Relaxed structures from a DFT study of the reaction Zn* + SiF4(g) → [1 Si in Zn's place, with 2 F adsorbed]* + ZnF2(g) at a top Zn atom (originally bonded to 3 O) on bare wurtzite ZnO(10-10)

They can include metastable forms and reference structures, such as a clean host or a free molecule. Learned potentials proposed many of the starting structures, and made any amorphous part.

A slab (F2O64SiZn63), relaxed in r2SCAN+rVV10 with the first 64 atoms held:
130
Lattice="12.232 0 0 -5.4269 10.9622 0 0 0 30" pbc="T T F"
O 2.527 0.332 6
O 8.643 0.332 6
O 4.228 3.072 6
O 10.344 3.072 6
O -0.187 5.813 6
O 5.929 5.813 6
O 1.514 8.554 6
O 7.63 8.554 6
Zn 0.992 1.289 6.344
Zn 7.108 1.289 6.344
Zn 2.693 4.03 6.344
Zn 8.809 4.03 6.344
Zn -1.722 6.77 6.344
Zn 4.394 6.77 6.344
Zn -0.02 9.511 6.344
Zn 6.096 9.511 6.344
Zn 3.892 1.382 6.815
Zn 10.008 1.382 6.815
Zn -0.522 4.123 6.815
Zn 5.593 4.123 6.815
Zn 1.179 6.863 6.815
Zn 7.295 6.863 6.815
Zn -3.236 9.604 6.815
Zn 2.88 9.604 6.815
O 5.562 0.35 6.964
O 11.678 0.35 6.964
O 1.147 3.091 6.964
O 7.263 3.091 6.964
O 2.848 5.832 6.964
O 8.964 5.832 6.964
O -1.566 8.572 6.964
O 4.55 8.572 6.964
O 3.349 1.715 8.765
O 9.465 1.715 8.765
O -1.066 4.455 8.765
O 5.05 4.455 8.765
O 0.635 7.196 8.765
O 6.751 7.196 8.765
O -3.779 9.936 8.765
O 2.336 9.936 8.765
Zn 6.102 0.01 8.878
Zn 12.218 0.01 8.878
Zn 1.687 2.75 8.878
Zn 7.803 2.75 8.878
Zn 3.389 5.491 8.878
Zn 9.505 5.491 8.878
Zn -1.026 8.231 8.878
Zn 5.09 8.231 8.878
Zn 3.021 0.02 9.675
Zn 9.136 0.02 9.675
Zn 4.722 2.76 9.675
Zn 10.838 2.76 9.675
Zn 0.307 5.501 9.675
Zn 6.423 5.501 9.675
Zn 2.008 8.242 9.675
Zn 8.124 8.242 9.675
O 0.285 1.722 9.758
O 6.401 1.722 9.758
O 1.986 4.463 9.758
O 8.102 4.463 9.758
O -2.428 7.203 9.758
O 3.688 7.203 9.758
O -0.727 9.944 9.758
O 5.389 9.944 9.758
O 2.483 0.329 11.558
O 8.628 0.35 11.567
Zn 0.829 1.399 11.646
Zn 6.944 1.4 11.644
O 4.194 3.088 11.554
O 10.31 3.089 11.56
Zn 2.519 4.118 11.644
Zn 8.624 4.11 11.626
O -0.225 5.837 11.561
O 5.892 5.814 11.602
Zn -1.893 6.879 11.622
Zn 4.21 6.861 11.64
O 1.498 8.56 11.565
O 7.603 8.581 11.557
Zn -0.177 9.61 11.618
Zn 5.928 9.628 11.638
Zn -0.526 4.124 12.438
Zn 7.309 6.867 12.387
Zn 2.893 9.6 12.446
O 5.581 0.325 12.517
Zn 3.91 1.352 12.451
Zn 10.028 1.378 12.459
O 1.124 3.101 12.548
O 7.254 3.1 12.546
Zn 5.563 4.082 12.513
O 8.95 5.827 12.505
Zn 1.165 6.862 12.457
O -1.572 8.579 12.511
Zn -3.233 9.618 12.485
O 11.696 0.343 12.571
O 2.827 5.829 12.553
O 4.568 8.556 12.551
O 3.35 1.709 14.255
O 2.31 9.941 14.344
O 9.452 1.777 14.352
O -1.097 4.501 14.361
O 5.048 4.465 14.434
Zn 9.459 5.484 14.407
O 0.544 7.232 14.372
O 6.908 7.321 14.431
Zn -1.1 8.346 14.427
O -3.905 9.646 14.391
Zn 0 0.001 14.526
Zn 6.065 0.041 14.461
Zn 1.726 2.73 14.494
Zn 7.751 2.794 14.507
Zn 3.37 5.487 14.492
Zn 5.045 8.292 14.5
Zn -1.204 2.672 14.964
Zn 0.48 5.408 14.956
Zn 6.553 5.437 15.016
O -2.706 7.355 15.029
Zn 2.134 8.14 14.966
Zn 3.822 10.941 14.966
Si 8.157 8.2 15.117
O 6.384 1.735 15.241
O 0.324 1.702 15.29
Zn 4.76 2.713 15.313
O 1.997 4.448 15.296
O 8.113 4.509 15.31
O 3.702 7.2 15.269
O 5.362 9.977 15.286
O -0.717 9.93 15.352
Zn 3.516 0.338 15.618
F 7.744 8.423 16.628
F 3.793 1.815 16.824

A slab (F2O64SiZn63), relaxed in r2SCAN+rVV10 with the first 64 atoms held:
130
Lattice="12.232 0 0 -5.4269 10.9622 0 0 0 30" pbc="T T F"
O 2.527 0.332 6
O 8.643 0.332 6
O 4.228 3.072 6
O 10.344 3.072 6
O -0.187 5.813 6
O 5.929 5.813 6
O 1.514 8.554 6
O 7.63 8.554 6
Zn 0.992 1.289 6.344
Zn 7.108 1.289 6.344
Zn 2.693 4.03 6.344
Zn 8.809 4.03 6.344
Zn -1.722 6.77 6.344
Zn 4.394 6.77 6.344
Zn -0.02 9.511 6.344
Zn 6.096 9.511 6.344
Zn 3.892 1.382 6.815
Zn 10.008 1.382 6.815
Zn -0.522 4.123 6.815
Zn 5.593 4.123 6.815
Zn 1.179 6.863 6.815
Zn 7.295 6.863 6.815
Zn -3.236 9.604 6.815
Zn 2.88 9.604 6.815
O 5.562 0.35 6.964
O 11.678 0.35 6.964
O 1.147 3.091 6.964
O 7.263 3.091 6.964
O 2.848 5.832 6.964
O 8.964 5.832 6.964
O -1.566 8.572 6.964
O 4.55 8.572 6.964
O 3.349 1.715 8.765
O 9.465 1.715 8.765
O -1.066 4.455 8.765
O 5.05 4.455 8.765
O 0.635 7.196 8.765
O 6.751 7.196 8.765
O -3.779 9.936 8.765
O 2.336 9.936 8.765
Zn 6.102 0.01 8.878
Zn 12.218 0.01 8.878
Zn 1.687 2.75 8.878
Zn 7.803 2.75 8.878
Zn 3.389 5.491 8.878
Zn 9.505 5.491 8.878
Zn -1.026 8.231 8.878
Zn 5.09 8.231 8.878
Zn 3.021 0.02 9.675
Zn 9.136 0.02 9.675
Zn 4.722 2.76 9.675
Zn 10.838 2.76 9.675
Zn 0.307 5.501 9.675
Zn 6.423 5.501 9.675
Zn 2.008 8.242 9.675
Zn 8.124 8.242 9.675
O 0.285 1.722 9.758
O 6.401 1.722 9.758
O 1.986 4.463 9.758
O 8.102 4.463 9.758
O -2.428 7.203 9.758
O 3.688 7.203 9.758
O -0.727 9.944 9.758
O 5.389 9.944 9.758
O 10.308 3.07 11.539
O -0.205 5.842 11.536
O 7.573 8.597 11.547
O 2.489 0.319 11.582
O 8.646 0.359 11.602
Zn 0.807 1.379 11.636
Zn 6.955 1.39 11.649
O 4.209 3.091 11.564
Zn 2.53 4.144 11.633
Zn 8.649 4.108 11.631
O 5.883 5.851 11.576
Zn -1.877 6.841 11.621
Zn 4.187 6.883 11.642
O 1.491 8.532 11.598
Zn -0.163 9.605 11.627
Zn 5.888 9.642 11.639
Zn 3.9 1.373 12.429
Zn -0.49 4.099 12.405
Zn 5.616 4.118 12.438
Zn 7.308 6.877 12.375
Zn -3.213 9.551 12.397
O 5.563 0.339 12.541
O 1.171 3.071 12.496
O 2.825 5.841 12.538
O 8.925 5.841 12.487
O -1.554 8.554 12.523
Zn 2.867 9.608 12.474
O 11.671 0.346 12.56
Zn 10.019 1.437 12.561
O 7.272 3.087 12.565
Zn 1.13 6.824 12.551
O 4.548 8.568 12.557
O -1.102 4.515 14.168
O 3.313 1.701 14.334
O 5.04 4.511 14.338
Zn 9.493 5.457 14.397
O 6.914 7.389 14.409
Zn -1.02 8.228 14.44
O -3.869 9.704 14.413
O 2.295 9.922 14.397
Zn 6.044 0.012 14.509
Zn 12.101 0.076 14.511
O 9.524 1.827 14.481
Zn 1.636 2.795 14.454
Zn 7.809 2.803 14.541
Zn 3.315 5.501 14.477
O 0.569 7.11 14.493
Zn 5.024 8.309 14.496
Zn 4.849 2.692 14.945
Zn 9.217 0.018 15.005
Zn 6.53 5.488 14.97
O -2.709 7.362 15.007
Zn 2.134 8.095 15.005
Zn -2.343 10.896 14.968
Si -4.061 8.213 15.119
O 0.314 1.714 15.259
O 6.396 1.731 15.267
Zn -1.2 2.878 15.335
O 1.998 4.451 15.278
O 8.075 4.556 15.281
Zn 0.305 5.278 15.346
O 3.732 7.185 15.279
O -0.806 9.925 15.269
O 5.327 9.98 15.298
F 7.766 8.462 16.624
F -0.769 4.269 16.687

A slab (F2O64SiZn63), relaxed in r2SCAN+rVV10 with the first 64 atoms held:
130
Lattice="12.232 0 0 -5.4269 10.9622 0 0 0 30" pbc="T T F"
O 2.527 0.332 6
O 8.643 0.332 6
O 4.228 3.072 6
O 10.344 3.072 6
O -0.187 5.813 6
O 5.929 5.813 6
O 1.514 8.554 6
O 7.63 8.554 6
Zn 0.992 1.289 6.344
Zn 7.108 1.289 6.344
Zn 2.693 4.03 6.344
Zn 8.809 4.03 6.344
Zn -1.722 6.77 6.344
Zn 4.394 6.77 6.344
Zn -0.02 9.511 6.344
Zn 6.096 9.511 6.344
Zn 3.892 1.382 6.815
Zn 10.008 1.382 6.815
Zn -0.522 4.123 6.815
Zn 5.593 4.123 6.815
Zn 1.179 6.863 6.815
Zn 7.295 6.863 6.815
Zn -3.236 9.604 6.815
Zn 2.88 9.604 6.815
O 5.562 0.35 6.964
O 11.678 0.35 6.964
O 1.147 3.091 6.964
O 7.263 3.091 6.964
O 2.848 5.832 6.964
O 8.964 5.832 6.964
O -1.566 8.572 6.964
O 4.55 8.572 6.964
O 3.349 1.715 8.765
O 9.465 1.715 8.765
O -1.066 4.455 8.765
O 5.05 4.455 8.765
O 0.635 7.196 8.765
O 6.751 7.196 8.765
O -3.779 9.936 8.765
O 2.336 9.936 8.765
Zn 6.102 0.01 8.878
Zn 12.218 0.01 8.878
Zn 1.687 2.75 8.878
Zn 7.803 2.75 8.878
Zn 3.389 5.491 8.878
Zn 9.505 5.491 8.878
Zn -1.026 8.231 8.878
Zn 5.09 8.231 8.878
Zn 3.021 0.02 9.675
Zn 9.136 0.02 9.675
Zn 4.722 2.76 9.675
Zn 10.838 2.76 9.675
Zn 0.307 5.501 9.675
Zn 6.423 5.501 9.675
Zn 2.008 8.242 9.675
Zn 8.124 8.242 9.675
O 0.285 1.722 9.758
O 6.401 1.722 9.758
O 1.986 4.463 9.758
O 8.102 4.463 9.758
O -2.428 7.203 9.758
O 3.688 7.203 9.758
O -0.727 9.944 9.758
O 5.389 9.944 9.758
O -0.219 5.825 11.539
O 1.496 8.581 11.541
O 2.465 0.32 11.582
O 8.612 0.362 11.569
Zn 0.802 1.397 11.641
O 4.187 3.078 11.563
O 10.336 3.099 11.568
Zn 2.506 4.127 11.634
Zn 8.647 4.108 11.628
O 5.905 5.851 11.581
Zn 4.212 6.885 11.636
O 7.583 8.587 11.555
Zn 5.908 9.632 11.636
Zn 6.918 1.385 11.65
Zn -1.865 6.89 11.653
Zn -0.198 9.583 11.661
Zn 3.881 1.36 12.43
Zn 5.586 4.12 12.428
Zn 1.172 6.855 12.428
Zn 7.352 6.856 12.376
Zn -3.176 9.53 12.395
Zn 9.997 1.407 12.461
O 1.134 3.087 12.541
O 7.249 3.095 12.539
Zn -0.513 4.16 12.499
O 2.852 5.823 12.514
O 8.968 5.814 12.514
O 4.541 8.581 12.547
Zn 2.858 9.615 12.454
O 5.542 0.337 12.556
O 11.662 0.352 12.561
O -1.545 8.554 12.591
O 3.282 1.679 14.344
O 5.013 4.48 14.337
O 0.699 7.221 14.268
O 9.444 1.797 14.371
O -1.07 4.519 14.378
O 6.869 7.392 14.385
O -3.906 9.729 14.408
O 2.302 9.941 14.371
Zn 12.125 0.051 14.499
Zn 1.643 2.807 14.487
Zn 7.748 2.812 14.506
Zn 3.297 5.489 14.459
Zn 9.487 5.484 14.456
Zn 5.022 8.319 14.482
Zn 0.599 10.934 14.516
Zn -0.953 8.08 14.842
Zn 4.836 2.656 14.939
Zn -2.32 10.847 14.947
Zn 9.214 0.006 14.985
Zn -1.213 2.722 14.983
Zn 6.491 5.493 14.96
O -2.79 7.383 14.956
Zn 2.213 8.109 14.963
Si 8.112 8.234 15.099
O 0.305 1.706 15.297
O 6.384 1.705 15.261
O 1.954 4.473 15.311
O 8.04 4.551 15.265
O 3.776 7.153 15.283
O -0.799 9.911 15.34
O 5.326 9.991 15.3
Zn 0.409 5.518 15.364
F -0.641 6.658 16.433
F 7.694 8.481 16.6

A slab (F2O64SiZn63), relaxed in r2SCAN+rVV10 with the first 64 atoms held:
130
Lattice="12.232 0 0 -5.4269 10.9622 0 0 0 30" pbc="T T F"
O 2.527 0.332 6
O 8.643 0.332 6
O 4.228 3.072 6
O 10.344 3.072 6
O -0.187 5.813 6
O 5.929 5.813 6
O 1.514 8.554 6
O 7.63 8.554 6
Zn 0.992 1.289 6.344
Zn 7.108 1.289 6.344
Zn 2.693 4.03 6.344
Zn 8.809 4.03 6.344
Zn -1.722 6.77 6.344
Zn 4.394 6.77 6.344
Zn -0.02 9.511 6.344
Zn 6.096 9.511 6.344
Zn 3.892 1.382 6.815
Zn 10.008 1.382 6.815
Zn -0.522 4.123 6.815
Zn 5.593 4.123 6.815
Zn 1.179 6.863 6.815
Zn 7.295 6.863 6.815
Zn -3.236 9.604 6.815
Zn 2.88 9.604 6.815
O 5.562 0.35 6.964
O 11.678 0.35 6.964
O 1.147 3.091 6.964
O 7.263 3.091 6.964
O 2.848 5.832 6.964
O 8.964 5.832 6.964
O -1.566 8.572 6.964
O 4.55 8.572 6.964
O 3.349 1.715 8.765
O 9.465 1.715 8.765
O -1.066 4.455 8.765
O 5.05 4.455 8.765
O 0.635 7.196 8.765
O 6.751 7.196 8.765
O -3.779 9.936 8.765
O 2.336 9.936 8.765
Zn 6.102 0.01 8.878
Zn 12.218 0.01 8.878
Zn 1.687 2.75 8.878
Zn 7.803 2.75 8.878
Zn 3.389 5.491 8.878
Zn 9.505 5.491 8.878
Zn -1.026 8.231 8.878
Zn 5.09 8.231 8.878
Zn 3.021 0.02 9.675
Zn 9.136 0.02 9.675
Zn 4.722 2.76 9.675
Zn 10.838 2.76 9.675
Zn 0.307 5.501 9.675
Zn 6.423 5.501 9.675
Zn 2.008 8.242 9.675
Zn 8.124 8.242 9.675
O 0.285 1.722 9.758
O 6.401 1.722 9.758
O 1.986 4.463 9.758
O 8.102 4.463 9.758
O -2.428 7.203 9.758
O 3.688 7.203 9.758
O -0.727 9.944 9.758
O 5.389 9.944 9.758
O 10.308 3.072 11.54
O -0.216 5.832 11.539
O 2.479 0.332 11.582
O 8.599 0.341 11.569
Zn 0.802 1.391 11.636
O 4.202 3.102 11.563
Zn 2.517 4.145 11.634
O 5.909 5.868 11.582
Zn 4.206 6.882 11.641
O 1.483 8.543 11.568
O 7.576 8.575 11.555
Zn -0.17 9.61 11.629
Zn 5.897 9.614 11.636
Zn 6.931 1.407 11.65
Zn 8.659 4.147 11.661
Zn -1.899 6.835 11.653
Zn 3.889 1.385 12.428
Zn -0.52 4.128 12.429
Zn 5.605 4.138 12.431
Zn 7.383 6.837 12.397
Zn -3.208 9.551 12.376
O 11.659 0.344 12.546
O 5.546 0.351 12.539
Zn 9.986 1.393 12.454
O 1.151 3.081 12.515
O 2.839 5.836 12.542
Zn 1.146 6.834 12.499
O -1.556 8.566 12.515
Zn 2.849 9.599 12.461
O 7.26 3.104 12.556
O 8.983 5.811 12.592
O 4.533 8.575 12.56
O 3.313 1.74 14.337
O -1.06 4.389 14.267
O 5.053 4.532 14.345
O 9.448 1.747 14.371
O 0.577 7.174 14.378
O 6.881 7.405 14.408
O -3.903 9.747 14.385
O 2.254 9.919 14.371
Zn 6.02 0.027 14.505
Zn 12.105 0.03 14.481
Zn 1.647 2.83 14.459
Zn 7.804 2.833 14.515
Zn 3.315 5.5 14.487
Zn -1.031 8.246 14.459
Zn 5.008 8.294 14.498
Zn -2.563 5.491 14.839
Zn 4.871 2.705 14.939
Zn 6.581 5.488 14.949
Zn -1.181 2.638 14.964
O -2.754 7.446 14.956
Zn 2.126 8.096 14.983
Zn -2.369 10.928 14.96
Zn 3.755 10.923 14.985
Si 8.125 8.26 15.099
O 0.369 1.662 15.284
O 6.411 1.74 15.261
O 1.958 4.485 15.312
O 8.097 4.541 15.34
O 3.711 7.187 15.298
O -0.837 9.959 15.265
O 5.314 9.978 15.299
Zn 0.336 5.404 15.362
F -1.151 5.843 16.431
F 7.718 8.525 16.601
